Relaxed structures from a DFT study of Ru(C2H5)Cp(CO)2 adsorbed on Ru(0001) precovered with 5.0 O per nm²

They can include metastable forms and reference structures, such as a clean host or a free molecule. Learned potentials proposed many of the starting structures, and made any amorphous part.

A slab (C9H10O10Ru101), relaxed in rev-vdW-DF2 with the first 50 atoms held:
130
Lattice="13.5531 0 0 -6.7765 11.7373 0 0 0 27.5" pbc="T T F"
Ru 0 1.565 6
Ru 2.711 1.565 6
Ru 5.421 1.565 6
Ru 8.132 1.565 6
Ru 10.842 1.565 6
Ru -1.355 3.912 6
Ru 1.355 3.912 6
Ru 4.066 3.912 6
Ru 6.777 3.912 6
Ru 9.487 3.912 6
Ru -2.711 6.26 6
Ru 0 6.26 6
Ru 2.711 6.26 6
Ru 5.421 6.26 6
Ru 8.132 6.26 6
Ru -4.066 8.607 6
Ru -1.355 8.607 6
Ru 1.355 8.607 6
Ru 4.066 8.607 6
Ru 6.776 8.607 6
Ru -5.421 10.955 6
Ru -2.711 10.955 6
Ru 0 10.955 6
Ru 2.711 10.955 6
Ru 5.421 10.955 6
Ru 1.355 0.782 8.138
Ru 4.066 0.782 8.138
Ru 6.777 0.782 8.138
Ru 9.487 0.782 8.138
Ru 12.198 0.782 8.138
Ru 0 3.13 8.138
Ru 2.711 3.13 8.138
Ru 5.421 3.13 8.138
Ru 8.132 3.13 8.138
Ru 10.843 3.13 8.138
Ru -1.355 5.477 8.138
Ru 1.355 5.477 8.138
Ru 4.066 5.477 8.138
Ru 6.777 5.477 8.138
Ru 9.487 5.477 8.138
Ru -2.711 7.825 8.138
Ru 0 7.825 8.138
Ru 2.711 7.825 8.138
Ru 5.421 7.825 8.138
Ru 8.132 7.825 8.138
Ru -4.066 10.172 8.138
Ru -1.355 10.172 8.138
Ru 1.355 10.172 8.138
Ru 4.066 10.172 8.138
Ru 6.777 10.172 8.138
Ru 6.795 3.914 10.229
Ru 0.009 1.57 10.296
Ru 2.709 1.559 10.264
Ru 5.442 1.563 10.277
Ru 8.102 1.57 10.273
Ru 10.849 1.571 10.268
Ru -1.356 3.914 10.252
Ru 1.351 3.901 10.299
Ru 4.065 3.917 10.265
Ru 9.495 3.902 10.286
Ru -0.005 6.238 10.295
Ru 5.424 6.243 10.284
Ru -2.699 6.262 10.271
Ru 2.722 6.264 10.258
Ru 8.126 6.256 10.283
Ru -4.047 8.613 10.254
Ru -1.371 8.602 10.296
Ru 1.377 8.598 10.3
Ru 4.052 8.612 10.252
Ru 6.778 8.629 10.318
Ru -5.411 10.945 10.263
Ru -2.715 10.943 10.298
Ru 2.715 10.938 10.302
Ru 5.416 10.936 10.26
Ru -0.001 10.963 10.26
Ru 4.052 0.768 12.314
Ru 9.516 0.8 12.337
Ru 6.782 5.504 12.344
Ru -0.01 7.794 12.324
Ru 12.17 0.787 12.352
Ru 1.372 0.868 12.394
Ru 0.061 3.073 12.399
Ru 2.683 3.078 12.35
Ru 5.403 3.127 12.393
Ru 10.83 3.066 12.369
Ru 8.128 3.173 12.41
Ru 4.101 5.435 12.367
Ru 9.433 5.435 12.371
Ru 1.328 5.453 12.374
Ru 5.502 7.786 12.408
Ru 8.038 7.783 12.401
Ru -1.384 10.13 12.38
Ru 1.393 10.109 12.375
Ru -4.002 10.175 12.447
Ru 4.015 10.167 12.45
Ru 6.779 10.191 12.436
Ru 6.756 0.8 12.514
Ru -1.302 5.487 12.457
Ru -2.682 7.843 12.468
Ru 2.674 7.847 12.463
O -1.333 3.802 13.606
O -2.778 6.196 13.624
O 2.713 6.159 13.6
O 4.144 8.546 13.646
O -4.16 8.553 13.634
O 0.017 10.805 13.61
O 5.376 11.036 13.642
O -5.369 11.068 13.614
C 8.027 1.654 13.935
C 4.672 2.978 14.204
O 9.036 1.087 14.434
O 3.568 2.986 14.705
Ru 6.64 2.897 14.823
H 5.291 0.497 14.893
H 6.938 5.972 14.909
H 9.196 4.489 15.165
C 7.05 5.068 15.512
C 5.739 1.061 15.724
C 8.245 4.293 15.657
H 0.758 11.568 15.929
H 4.91 1.448 16.332
C 6.049 4.492 16.352
C 6.676 0.177 16.518
H 5.024 4.842 16.454
C 7.984 3.239 16.587
H -0.653 11.014 16.841
H 8.695 2.483 16.91
C 6.629 3.378 17.023
H 7.058 0.663 17.428
H 6.126 2.745 17.748

A slab (C9H10O10Ru101), relaxed in rev-vdW-DF2 with the first 50 atoms held:
130
Lattice="13.5531 0 0 -6.7765 11.7373 0 0 0 27.5" pbc="T T F"
Ru 0 1.565 6
Ru 2.711 1.565 6
Ru 5.421 1.565 6
Ru 8.132 1.565 6
Ru 10.842 1.565 6
Ru -1.355 3.912 6
Ru 1.355 3.912 6
Ru 4.066 3.912 6
Ru 6.777 3.912 6
Ru 9.487 3.912 6
Ru -2.711 6.26 6
Ru 0 6.26 6
Ru 2.711 6.26 6
Ru 5.421 6.26 6
Ru 8.132 6.26 6
Ru -4.066 8.607 6
Ru -1.355 8.607 6
Ru 1.355 8.607 6
Ru 4.066 8.607 6
Ru 6.776 8.607 6
Ru -5.421 10.955 6
Ru -2.711 10.955 6
Ru 0 10.955 6
Ru 2.711 10.955 6
Ru 5.421 10.955 6
Ru 1.355 0.782 8.138
Ru 4.066 0.782 8.138
Ru 6.777 0.782 8.138
Ru 9.487 0.782 8.138
Ru 12.198 0.782 8.138
Ru 0 3.13 8.138
Ru 2.711 3.13 8.138
Ru 5.421 3.13 8.138
Ru 8.132 3.13 8.138
Ru 10.843 3.13 8.138
Ru -1.355 5.477 8.138
Ru 1.355 5.477 8.138
Ru 4.066 5.477 8.138
Ru 6.777 5.477 8.138
Ru 9.487 5.477 8.138
Ru -2.711 7.825 8.138
Ru 0 7.825 8.138
Ru 2.711 7.825 8.138
Ru 5.421 7.825 8.138
Ru 8.132 7.825 8.138
Ru -4.066 10.172 8.138
Ru -1.355 10.172 8.138
Ru 1.355 10.172 8.138
Ru 4.066 10.172 8.138
Ru 6.777 10.172 8.138
Ru 4.077 3.919 10.238
Ru 1.354 8.62 10.25
Ru 6.774 8.597 10.242
Ru 0 1.569 10.272
Ru 2.723 1.571 10.263
Ru 5.415 1.576 10.26
Ru 8.147 1.562 10.289
Ru 10.84 1.577 10.277
Ru -1.356 3.895 10.271
Ru 1.357 3.892 10.27
Ru 6.773 3.889 10.281
Ru 9.5 3.907 10.261
Ru -2.704 6.258 10.293
Ru -0.006 6.271 10.291
Ru 2.725 6.26 10.275
Ru 5.416 6.269 10.277
Ru 8.144 6.285 10.299
Ru -4.078 8.607 10.268
Ru -1.35 8.595 10.301
Ru 4.069 8.592 10.297
Ru -5.414 10.943 10.321
Ru 0.018 10.95 10.297
Ru 2.701 10.949 10.264
Ru -2.714 10.956 10.25
Ru 5.429 10.952 10.298
Ru 4.1 0.782 12.343
Ru 6.81 0.84 12.331
Ru 1.382 5.451 12.31
Ru 6.784 5.489 12.332
Ru 12.281 0.731 12.405
Ru 1.298 0.771 12.353
Ru 0.038 3.124 12.364
Ru 2.677 3.101 12.413
Ru 5.396 3.126 12.446
Ru 8.075 3.09 12.387
Ru 4.04 5.487 12.371
Ru 9.456 5.506 12.373
Ru -1.318 5.568 12.402
Ru -2.649 7.75 12.41
Ru -0.077 7.778 12.401
Ru 2.777 7.76 12.379
Ru 5.339 7.809 12.389
Ru 8.156 7.788 12.433
Ru -4.043 10.193 12.446
Ru -1.299 10.187 12.376
Ru 4.077 10.151 12.378
Ru 6.748 10.241 12.399
Ru 9.467 0.762 12.452
Ru 10.842 3.134 12.481
Ru 1.299 10.19 12.452
O 10.933 1.473 13.631
O -1.219 4.008 13.618
O 9.333 3.98 13.624
O -3.985 8.543 13.639
O 1.344 8.476 13.583
O 6.69 8.635 13.584
O -2.6 11.009 13.637
O 2.739 10.89 13.652
C 5.57 4.448 14.014
C 2.572 2.328 14.205
O 6.502 5.132 14.473
O 2.01 1.444 14.801
H 5.101 1.598 14.848
Ru 3.754 3.984 14.781
H 1.316 5.93 14.795
H 3.794 6.986 15.127
C 2.119 5.511 15.408
C 3.416 6.084 15.604
C 4.853 2.258 15.689
H 6.881 3.063 15.878
C 2.016 4.356 16.241
H 4.09 1.748 16.291
H 1.158 3.691 16.304
C 6.098 2.587 16.484
C 4.115 5.282 16.56
H 6.523 1.645 16.876
H 5.122 5.467 16.925
C 3.241 4.22 16.956
H 5.905 3.234 17.353
H 3.467 3.446 17.683

A slab (C9H10O10Ru101), relaxed in rev-vdW-DF2 with the first 50 atoms held:
130
Lattice="13.5531 0 0 -6.7765 11.7373 0 0 0 27.5" pbc="T T F"
Ru 0 1.565 6
Ru 2.711 1.565 6
Ru 5.421 1.565 6
Ru 8.132 1.565 6
Ru 10.842 1.565 6
Ru -1.355 3.912 6
Ru 1.355 3.912 6
Ru 4.066 3.912 6
Ru 6.777 3.912 6
Ru 9.487 3.912 6
Ru -2.711 6.26 6
Ru 0 6.26 6
Ru 2.711 6.26 6
Ru 5.421 6.26 6
Ru 8.132 6.26 6
Ru -4.066 8.607 6
Ru -1.355 8.607 6
Ru 1.355 8.607 6
Ru 4.066 8.607 6
Ru 6.776 8.607 6
Ru -5.421 10.955 6
Ru -2.711 10.955 6
Ru 0 10.955 6
Ru 2.711 10.955 6
Ru 5.421 10.955 6
Ru 1.355 0.782 8.138
Ru 4.066 0.782 8.138
Ru 6.777 0.782 8.138
Ru 9.487 0.782 8.138
Ru 12.198 0.782 8.138
Ru 0 3.13 8.138
Ru 2.711 3.13 8.138
Ru 5.421 3.13 8.138
Ru 8.132 3.13 8.138
Ru 10.843 3.13 8.138
Ru -1.355 5.477 8.138
Ru 1.355 5.477 8.138
Ru 4.066 5.477 8.138
Ru 6.777 5.477 8.138
Ru 9.487 5.477 8.138
Ru -2.711 7.825 8.138
Ru 0 7.825 8.138
Ru 2.711 7.825 8.138
Ru 5.421 7.825 8.138
Ru 8.132 7.825 8.138
Ru -4.066 10.172 8.138
Ru -1.355 10.172 8.138
Ru 1.355 10.172 8.138
Ru 4.066 10.172 8.138
Ru 6.777 10.172 8.138
Ru 4.073 3.923 10.24
Ru 1.365 8.616 10.243
Ru 5.434 10.953 10.245
Ru -0.004 1.567 10.275
Ru 2.72 1.58 10.254
Ru 5.427 1.571 10.268
Ru 8.118 1.576 10.276
Ru 10.855 1.582 10.3
Ru -1.354 3.897 10.253
Ru 1.345 3.894 10.273
Ru 6.777 3.888 10.284
Ru 9.49 3.904 10.254
Ru -2.698 6.256 10.306
Ru -0.008 6.268 10.298
Ru 2.732 6.272 10.278
Ru 5.415 6.263 10.273
Ru 8.138 6.28 10.303
Ru -4.075 8.601 10.258
Ru -1.349 8.613 10.33
Ru 4.066 8.6 10.293
Ru 6.785 8.611 10.261
Ru -5.424 10.937 10.342
Ru 0.014 10.946 10.261
Ru 2.694 10.939 10.295
Ru -2.712 10.95 10.257
Ru 4.056 0.781 12.329
Ru 9.489 0.788 12.313
Ru 1.39 5.457 12.311
Ru 6.777 5.487 12.335
Ru 1.348 0.799 12.356
Ru 12.185 0.798 12.371
Ru 6.814 0.87 12.399
Ru 0.003 3.099 12.367
Ru 2.667 3.121 12.396
Ru 5.392 3.122 12.448
Ru 8.076 3.07 12.393
Ru 10.861 3.085 12.447
Ru 4.035 5.488 12.376
Ru 9.462 5.515 12.376
Ru -1.318 5.573 12.418
Ru -2.637 7.758 12.416
Ru -0.063 7.765 12.416
Ru 2.784 7.806 12.382
Ru 5.347 7.774 12.393
Ru 8.153 7.775 12.433
Ru -4.062 10.186 12.441
Ru -1.357 10.204 12.442
Ru 1.409 10.18 12.44
Ru 4.021 10.189 12.373
Ru 6.779 10.184 12.452
O 9.402 3.939 13.583
O -1.263 3.979 13.621
O -3.984 8.534 13.642
O 1.364 8.482 13.606
O 6.7 8.52 13.618
O 5.339 11.012 13.633
O 0.057 11.058 13.629
O -2.735 11.047 13.676
C 5.555 4.421 14.019
C 2.563 2.324 14.175
O 6.476 5.117 14.481
O 1.957 1.412 14.697
Ru 3.726 3.95 14.786
H 1.284 5.89 14.784
H 5.05 1.548 14.866
H 3.756 6.964 15.114
C 2.09 5.479 15.4
C 3.383 6.061 15.594
C 4.806 2.217 15.699
H 6.836 3.011 15.885
C 1.993 4.328 16.239
H 4.037 1.718 16.303
H 1.137 3.66 16.307
C 6.051 2.543 16.495
C 4.087 5.267 16.555
H 6.47 1.6 16.891
H 5.092 5.458 16.919
C 3.218 4.203 16.957
H 5.862 3.198 17.359
H 3.447 3.435 17.689

A slab (C9H10O10Ru101), relaxed in rev-vdW-DF2 with the first 50 atoms held:
130
Lattice="13.5531 0 0 -6.7765 11.7373 0 0 0 27.5" pbc="T T F"
Ru 0 1.565 6
Ru 2.711 1.565 6
Ru 5.421 1.565 6
Ru 8.132 1.565 6
Ru 10.842 1.565 6
Ru -1.355 3.912 6
Ru 1.355 3.912 6
Ru 4.066 3.912 6
Ru 6.777 3.912 6
Ru 9.487 3.912 6
Ru -2.711 6.26 6
Ru 0 6.26 6
Ru 2.711 6.26 6
Ru 5.421 6.26 6
Ru 8.132 6.26 6
Ru -4.066 8.607 6
Ru -1.355 8.607 6
Ru 1.355 8.607 6
Ru 4.066 8.607 6
Ru 6.776 8.607 6
Ru -5.421 10.955 6
Ru -2.711 10.955 6
Ru 0 10.955 6
Ru 2.711 10.955 6
Ru 5.421 10.955 6
Ru 1.355 0.782 8.138
Ru 4.066 0.782 8.138
Ru 6.777 0.782 8.138
Ru 9.487 0.782 8.138
Ru 12.198 0.782 8.138
Ru 0 3.13 8.138
Ru 2.711 3.13 8.138
Ru 5.421 3.13 8.138
Ru 8.132 3.13 8.138
Ru 10.843 3.13 8.138
Ru -1.355 5.477 8.138
Ru 1.355 5.477 8.138
Ru 4.066 5.477 8.138
Ru 6.777 5.477 8.138
Ru 9.487 5.477 8.138
Ru -2.711 7.825 8.138
Ru 0 7.825 8.138
Ru 2.711 7.825 8.138
Ru 5.421 7.825 8.138
Ru 8.132 7.825 8.138
Ru -4.066 10.172 8.138
Ru -1.355 10.172 8.138
Ru 1.355 10.172 8.138
Ru 4.066 10.172 8.138
Ru 6.777 10.172 8.138
Ru 1.357 3.913 10.242
Ru 1.362 8.6 10.245
Ru -0.027 1.591 10.293
Ru 2.729 1.564 10.294
Ru 5.411 1.574 10.258
Ru 8.133 1.575 10.276
Ru 10.858 1.572 10.266
Ru -1.341 3.885 10.275
Ru 4.083 3.898 10.292
Ru 6.775 3.909 10.258
Ru 9.491 3.904 10.268
Ru -2.701 6.256 10.26
Ru 0.002 6.256 10.28
Ru 2.704 6.283 10.294
Ru 5.434 6.272 10.288
Ru 8.128 6.274 10.294
Ru -4.07 8.602 10.26
Ru -1.351 8.589 10.298
Ru 4.065 8.605 10.275
Ru 6.777 8.603 10.264
Ru -5.407 10.928 10.29
Ru 0.004 10.95 10.284
Ru 2.709 10.942 10.286
Ru -2.712 10.963 10.259
Ru 5.425 10.977 10.311
Ru 1.382 0.73 12.331
Ru 9.433 0.744 12.342
Ru -1.392 5.497 12.328
Ru 4.078 5.5 12.318
Ru 9.528 5.469 12.305
Ru 6.834 0.743 12.377
Ru 4.054 0.826 12.449
Ru 2.779 3.134 12.364
Ru 8.177 3.153 12.358
Ru 10.802 3.155 12.45
Ru 1.385 5.507 12.363
Ru 6.787 5.537 12.38
Ru -2.635 7.743 12.392
Ru -0.069 7.78 12.389
Ru 8.114 7.768 12.441
Ru -4.051 10.185 12.417
Ru -1.333 10.15 12.372
Ru 1.299 10.244 12.382
Ru 4.062 10.239 12.387
Ru 6.792 10.224 12.388
Ru 12.215 0.757 12.495
Ru 0.002 3.143 12.506
Ru 5.378 3.157 12.456
Ru 2.701 7.777 12.455
Ru 5.436 7.784 12.464
O 5.515 1.54 13.635
O 1.501 3.985 13.622
O 6.845 3.983 13.599
O -3.986 8.526 13.593
O 1.247 8.643 13.592
O 4.052 8.689 13.618
O -2.659 10.943 13.629
O 6.786 8.697 13.65
C 0.068 1.542 13.966
C 10.454 1.805 14.037
O 1.102 1.007 14.439
O 9.441 1.213 14.457
H -0.531 5.45 14.842
Ru 12.096 2.479 14.861
H 5.051 11.482 14.993
H 10.434 4.932 15.447
C -0.89 4.661 15.505
C 12.009 0.439 15.824
C -2.256 4.4 15.841
H 13.041 0.286 16.165
H 1.016 3.686 16.164
C -0.066 3.754 16.234
H 9.966 0.427 16.596
C 11.27 3.314 16.759
C 10.992 0.203 16.919
C -0.917 2.921 17.005
H 10.383 2.885 17.215
H 4.24 10.867 17.178
H -0.59 2.137 17.68
H 11.2 0.757 17.846

A slab (C9H10O10Ru101), relaxed in rev-vdW-DF2 with the first 50 atoms held:
130
Lattice="13.5531 0 0 -6.7765 11.7373 0 0 0 27.5" pbc="T T F"
Ru 0 1.565 6
Ru 2.711 1.565 6
Ru 5.421 1.565 6
Ru 8.132 1.565 6
Ru 10.842 1.565 6
Ru -1.355 3.912 6
Ru 1.355 3.912 6
Ru 4.066 3.912 6
Ru 6.777 3.912 6
Ru 9.487 3.912 6
Ru -2.711 6.26 6
Ru 0 6.26 6
Ru 2.711 6.26 6
Ru 5.421 6.26 6
Ru 8.132 6.26 6
Ru -4.066 8.607 6
Ru -1.355 8.607 6
Ru 1.355 8.607 6
Ru 4.066 8.607 6
Ru 6.776 8.607 6
Ru -5.421 10.955 6
Ru -2.711 10.955 6
Ru 0 10.955 6
Ru 2.711 10.955 6
Ru 5.421 10.955 6
Ru 1.355 0.782 8.138
Ru 4.066 0.782 8.138
Ru 6.777 0.782 8.138
Ru 9.487 0.782 8.138
Ru 12.198 0.782 8.138
Ru 0 3.13 8.138
Ru 2.711 3.13 8.138
Ru 5.421 3.13 8.138
Ru 8.132 3.13 8.138
Ru 10.843 3.13 8.138
Ru -1.355 5.477 8.138
Ru 1.355 5.477 8.138
Ru 4.066 5.477 8.138
Ru 6.777 5.477 8.138
Ru 9.487 5.477 8.138
Ru -2.711 7.825 8.138
Ru 0 7.825 8.138
Ru 2.711 7.825 8.138
Ru 5.421 7.825 8.138
Ru 8.132 7.825 8.138
Ru -4.066 10.172 8.138
Ru -1.355 10.172 8.138
Ru 1.355 10.172 8.138
Ru 4.066 10.172 8.138
Ru 6.777 10.172 8.138
Ru 0.006 1.563 10.239
Ru 8.145 6.247 10.245
Ru -2.708 10.958 10.235
Ru 2.719 1.542 10.308
Ru 10.851 1.543 10.295
Ru 5.421 1.55 10.267
Ru 8.132 1.557 10.252
Ru -1.333 3.919 10.292
Ru 1.341 3.921 10.296
Ru 4.075 3.923 10.283
Ru 6.774 3.918 10.302
Ru 9.483 3.936 10.303
Ru -2.718 6.247 10.256
Ru 0.002 6.247 10.294
Ru 2.71 6.276 10.257
Ru 5.427 6.254 10.307
Ru -4.068 8.609 10.306
Ru -1.36 8.618 10.278
Ru 1.375 8.597 10.289
Ru 4.054 8.604 10.252
Ru 6.781 8.592 10.282
Ru -5.406 10.961 10.286
Ru -0.012 10.972 10.314
Ru 2.723 10.961 10.291
Ru 5.413 10.964 10.296
Ru 2.723 3.109 12.315
Ru 10.841 3.148 12.319
Ru 0.006 7.879 12.318
Ru 6.841 10.138 12.325
Ru 12.13 0.737 12.406
Ru 1.389 0.765 12.381
Ru 4.017 0.793 12.442
Ru 6.789 0.785 12.427
Ru 9.58 0.754 12.394
Ru 0.008 3.213 12.402
Ru 5.399 3.219 12.406
Ru 8.172 3.161 12.378
Ru -1.269 5.431 12.409
Ru 1.292 5.43 12.407
Ru 4.138 5.409 12.407
Ru 6.707 5.441 12.405
Ru 9.479 5.424 12.45
Ru -2.683 7.841 12.373
Ru 2.674 7.829 12.43
Ru 5.451 7.838 12.375
Ru 8.097 7.908 12.402
Ru -4.132 10.12 12.402
Ru -1.306 10.094 12.397
Ru 1.309 10.152 12.362
Ru 4.083 10.257 12.398
O -0.015 1.572 13.552
O 8.252 1.582 13.604
O 5.396 1.656 13.62
O 2.711 6.148 13.587
O -2.624 6.28 13.596
O 8.041 6.31 13.595
O 4.114 8.675 13.589
O -2.718 10.839 13.599
O 1.487 10.17 14.628
H -2.199 9.018 15.424
C 0.761 10.511 15.497
H -3.281 11.384 16.101
O 6.706 2.203 16.34
C -2.1 9.509 16.389
C 6.609 1.064 16.503
C -2.673 10.757 16.747
Ru -0.387 10.971 16.837
H 3.004 11.18 16.883
H 9.195 1.049 17.35
C -1.357 9.013 17.514
H -0.819 8.07 17.559
C 9.341 0.02 17.71
C -2.293 11.04 18.106
C 1.275 11.133 18.218
H 10.095 0.06 18.515
H 1.454 10.098 18.548
C -1.497 9.958 18.573
H 4.196 0.179 18.68
H 0.882 11.701 19.076
H -1.038 9.885 19.555
